Relaxed structures: F-43m InAs(110) on P63/mmc Sc2O2S(0001)

4 cells of InAs(110) on 10 of Sc2O2S(0001), with [001] along [1-100]; the film is strained by +2.4% and +0.4% in the plane and −0.8% along its normal. The learned potential PET-MAD placed the film on the substrate, for up to three pairs of terminations. DFT then relaxed up to 6 Å on each side of the interface, with the rest of the substrate held and the rest of the film rigid, and the same atoms of each slab alone.

The interface (44 As, 44 In, 60 O, 30 S and 60 Sc atoms), relaxed in r2SCAN+rVV10:
238
Lattice="0 6.1096 0 -17.6369 0 0 0 0 56" pbc="T T F"
O -14.112 2.038 7.435
O -10.585 2.038 7.435
O -7.058 2.038 7.435
O -3.53 2.038 7.435
O -0.003 2.038 7.435
O -15.876 5.092 7.435
O -12.348 5.092 7.435
O -8.821 5.092 7.435
O -5.294 5.092 7.435
O -1.766 5.092 7.435
Sc -15.877 1.018 8.012
Sc -12.35 1.018 8.012
Sc -8.823 1.018 8.012
Sc -5.295 1.018 8.012
Sc -1.768 1.018 8.012
Sc -14.114 4.072 8.012
Sc -10.586 4.072 8.012
Sc -7.059 4.072 8.012
Sc -3.532 4.072 8.012
Sc -0.004 4.072 8.012
S -15.877 3.054 9.795
S -12.35 3.054 9.795
S -8.822 3.054 9.795
S -5.295 3.054 9.795
S -1.768 3.054 9.795
S -14.114 6.109 9.795
S -10.586 6.109 9.795
S -7.059 6.109 9.795
S -3.531 6.109 9.795
S -0.004 6.109 9.795
Sc -15.877 1.016 11.584
Sc -12.349 1.016 11.584
Sc -8.822 1.016 11.584
Sc -5.295 1.016 11.584
Sc -1.767 1.016 11.584
Sc -14.113 4.071 11.584
Sc -10.586 4.071 11.584
Sc -7.058 4.071 11.584
Sc -3.531 4.071 11.584
Sc -0.003 4.071 11.584
O -14.114 2.036 12.099
O -10.586 2.036 12.099
O -7.059 2.036 12.099
O -3.532 2.036 12.099
O -0.004 2.036 12.099
O -15.877 5.091 12.099
O -12.35 5.091 12.099
O -8.823 5.091 12.099
O -5.295 5.091 12.099
O -1.768 5.091 12.099
O -15.873 1.018 13.73
O -12.346 1.018 13.73
O -8.818 1.018 13.73
O -5.291 1.018 13.73
O -1.764 1.018 13.73
O -14.11 4.073 13.73
O -10.582 4.073 13.73
O -7.055 4.073 13.73
O -3.527 4.073 13.73
O 0 4.073 13.73
Sc -14.11 2.036 14.253
Sc -10.582 2.036 14.253
Sc -7.055 2.036 14.253
Sc -3.527 2.036 14.253
Sc 0 2.036 14.253
Sc -15.873 5.091 14.253
Sc -12.346 5.091 14.253
Sc -8.818 5.091 14.253
Sc -5.291 5.091 14.253
Sc -1.764 5.091 14.253
S -14.11 0 16.046
S -10.582 0 16.046
S -7.055 0 16.046
S -3.527 0 16.046
S 0 0 16.046
S -15.873 3.055 16.046
S -12.346 3.055 16.046
S -8.818 3.055 16.046
S -5.291 3.055 16.046
S -1.764 3.055 16.046
Sc -14.11 2.036 17.838
Sc -10.582 2.036 17.838
Sc -7.055 2.036 17.838
Sc -3.527 2.036 17.838
Sc 0 2.036 17.838
Sc -15.873 5.091 17.838
Sc -12.346 5.091 17.838
Sc -8.818 5.091 17.838
Sc -5.291 5.091 17.838
Sc -1.764 5.091 17.838
O -15.873 1.018 18.362
O -12.346 1.018 18.362
O -8.818 1.018 18.362
O -5.291 1.018 18.362
O -1.764 1.018 18.362
O -14.11 4.073 18.362
O -10.582 4.073 18.362
O -7.055 4.073 18.362
O -3.527 4.073 18.362
O 0 4.073 18.362
O -17.63 2.025 20.013
O -14.116 2.025 20.015
O -10.6 2.045 19.989
O -3.51 2.044 19.987
O -7.055 2.052 19.968
O -15.873 5.087 20.001
O -12.357 5.088 19.985
O -8.828 5.092 19.967
O -5.282 5.092 19.966
O -1.753 5.088 19.984
Sc -15.873 1.002 20.522
Sc -12.345 1.01 20.512
Sc -8.819 1.021 20.486
Sc -5.291 1.021 20.486
Sc -1.765 1.009 20.511
Sc -14.11 4.067 20.528
Sc -10.587 4.082 20.5
Sc -7.054 4.089 20.478
Sc -3.522 4.082 20.499
Sc 0 4.067 20.527
S -7.054 0.033 22.204
S -8.816 3.082 22.26
S -5.292 3.081 22.26
S -14.088 6.024 22.341
S -0.021 6.024 22.336
S -10.576 6.106 22.258
S -3.532 6.103 22.257
S -15.876 3.056 22.368
S -12.344 3.091 22.358
S -1.767 3.087 22.353
Sc -15.877 0.933 24.017
Sc -12.279 1.008 24.04
Sc -1.826 1.001 24.035
Sc -8.791 1.078 24.012
Sc -5.316 1.075 24.01
Sc -7.053 4.107 24.002
Sc -10.451 4.073 24.125
Sc -3.652 4.066 24.124
Sc -14.089 3.907 24.242
Sc -0.041 3.915 24.249
O -8.717 5.218 24.528
O -5.386 5.214 24.529
O -17.622 1.887 24.574
O -14.134 1.886 24.574
O -10.585 2.007 24.584
O -3.52 2.001 24.583
O -7.052 2.062 24.567
O -2.034 5.183 24.844
O -15.878 5.062 24.851
O -12.048 5.204 24.86
As -9.227 3.658 26.939
As -4.871 3.657 26.94
As -13.671 3.639 27.042
As -0.428 3.636 27.049
In -15.869 4.997 27.243
In -11.503 5.027 27.213
In -2.597 5.018 27.228
In -7.049 4.995 27.57
As -15.866 0.716 29.147
As -11.474 0.739 29.128
As -2.624 0.74 29.133
As -7.05 0.858 29.242
In -13.687 2.196 29.2
In -0.41 2.193 29.207
In -9.323 2.273 29.156
In -4.776 2.272 29.158
As -13.658 3.788 31.309
As -9.258 3.802 31.315
As -4.841 3.802 31.315
As -0.439 3.79 31.311
In -15.866 5.275 31.303
In -11.458 5.298 31.291
In -7.05 5.296 31.32
In -2.64 5.296 31.294
As -15.867 0.74 33.436
As -11.458 0.74 33.436
As -7.049 0.74 33.436
As -2.639 0.74 33.436
In -13.662 2.237 33.436
In -9.253 2.237 33.436
In -4.844 2.237 33.436
In -0.435 2.237 33.436
As -13.662 3.795 35.572
As -9.253 3.795 35.572
As -4.844 3.795 35.572
As -0.435 3.795 35.572
In -15.867 5.292 35.572
In -11.458 5.292 35.572
In -7.048 5.292 35.572
In -2.639 5.292 35.572
As -15.867 0.74 37.708
As -11.458 0.74 37.708
As -7.049 0.74 37.708
As -2.639 0.74 37.708
In -13.662 2.237 37.708
In -9.253 2.237 37.708
In -4.844 2.237 37.708
In -0.435 2.237 37.708
As -13.662 3.795 39.844
As -9.253 3.795 39.844
As -4.844 3.795 39.844
As -0.435 3.795 39.844
In -15.867 5.292 39.844
In -11.458 5.292 39.844
In -7.048 5.292 39.844
In -2.639 5.292 39.844
As -15.867 0.74 41.98
As -11.458 0.74 41.98
As -7.049 0.74 41.98
As -2.639 0.74 41.98
In -13.662 2.237 41.98
In -9.253 2.237 41.98
In -4.844 2.237 41.98
In -0.435 2.237 41.98
As -13.658 3.766 44.136
As -9.248 3.766 44.136
As -4.839 3.766 44.136
As -0.43 3.766 44.136
In -15.863 5.274 44.082
In -11.454 5.274 44.082
In -7.045 5.274 44.082
In -2.635 5.274 44.082
As -15.858 0.757 46.222
As -11.448 0.757 46.222
As -7.039 0.757 46.222
As -2.63 0.757 46.222
In -13.652 2.247 46.33
In -9.243 2.247 46.33
In -4.834 2.247 46.33
In -0.424 2.247 46.33
In -15.863 4.864 47.897
In -11.454 4.864 47.897
In -7.044 4.864 47.897
In -2.635 4.864 47.897
As -13.656 3.605 48.615
As -9.246 3.605 48.615
As -4.837 3.605 48.615
As -0.428 3.605 48.615

The strained slab of F-43m InAs(110) alone (44 As and 44 In atoms), relaxed in r2SCAN+rVV10:
88
Lattice="0 6.1096 0 -17.6369 0 0 0 0 35.84" pbc="T T F"
As -13.666 3.58 7.005
As -9.257 3.58 7.005
As -4.847 3.58 7.005
As -0.438 3.58 7.004
In -15.87 4.829 7.726
In -11.461 4.829 7.726
In -7.052 4.829 7.727
In -2.643 4.83 7.726
In -13.665 2.229 9.29
In -9.255 2.229 9.29
In -4.846 2.229 9.29
In -0.437 2.229 9.29
As -15.869 0.73 9.399
As -11.46 0.73 9.399
As -7.051 0.73 9.399
As -2.642 0.73 9.399
As -13.665 3.746 11.491
As -9.256 3.746 11.491
As -4.846 3.746 11.491
As -0.437 3.746 11.491
In -15.869 5.254 11.538
In -11.46 5.254 11.538
In -7.051 5.254 11.538
In -2.642 5.254 11.538
As -15.87 0.719 13.647
As -11.461 0.719 13.647
As -7.052 0.719 13.647
As -2.643 0.719 13.647
In -13.666 2.216 13.647
In -9.256 2.216 13.647
In -4.847 2.216 13.647
In -0.438 2.216 13.647
As -13.666 3.773 15.783
As -9.256 3.773 15.783
As -4.847 3.773 15.783
As -0.438 3.773 15.783
In -15.87 5.271 15.783
In -11.461 5.271 15.783
In -7.052 5.271 15.783
In -2.643 5.271 15.783
As -15.87 0.719 17.919
As -11.461 0.719 17.919
As -7.052 0.719 17.919
As -2.643 0.719 17.919
In -13.666 2.216 17.919
In -9.256 2.216 17.919
In -4.847 2.216 17.919
In -0.438 2.216 17.919
As -13.666 3.773 20.055
As -9.256 3.773 20.055
As -4.847 3.773 20.055
As -0.438 3.773 20.055
In -15.87 5.271 20.055
In -11.461 5.271 20.055
In -7.052 5.271 20.055
In -2.643 5.271 20.055
As -15.87 0.719 22.19
As -11.461 0.719 22.19
As -7.052 0.719 22.19
As -2.643 0.719 22.19
In -13.666 2.216 22.191
In -9.256 2.216 22.191
In -4.847 2.216 22.191
In -0.438 2.216 22.191
As -13.661 3.745 24.347
As -9.252 3.745 24.347
As -4.843 3.745 24.347
As -0.433 3.745 24.347
In -15.866 5.253 24.293
In -11.457 5.253 24.293
In -7.048 5.253 24.293
In -2.639 5.253 24.293
As -15.861 0.735 26.433
As -11.452 0.735 26.433
As -7.042 0.735 26.433
As -2.633 0.735 26.433
In -13.655 2.225 26.541
In -9.246 2.225 26.541
In -4.837 2.225 26.541
In -0.428 2.225 26.541
In -15.866 4.842 28.108
In -11.457 4.842 28.108
In -7.048 4.842 28.108
In -2.638 4.842 28.108
As -13.659 3.583 28.826
As -9.25 3.583 28.826
As -4.84 3.583 28.826
As -0.431 3.583 28.826
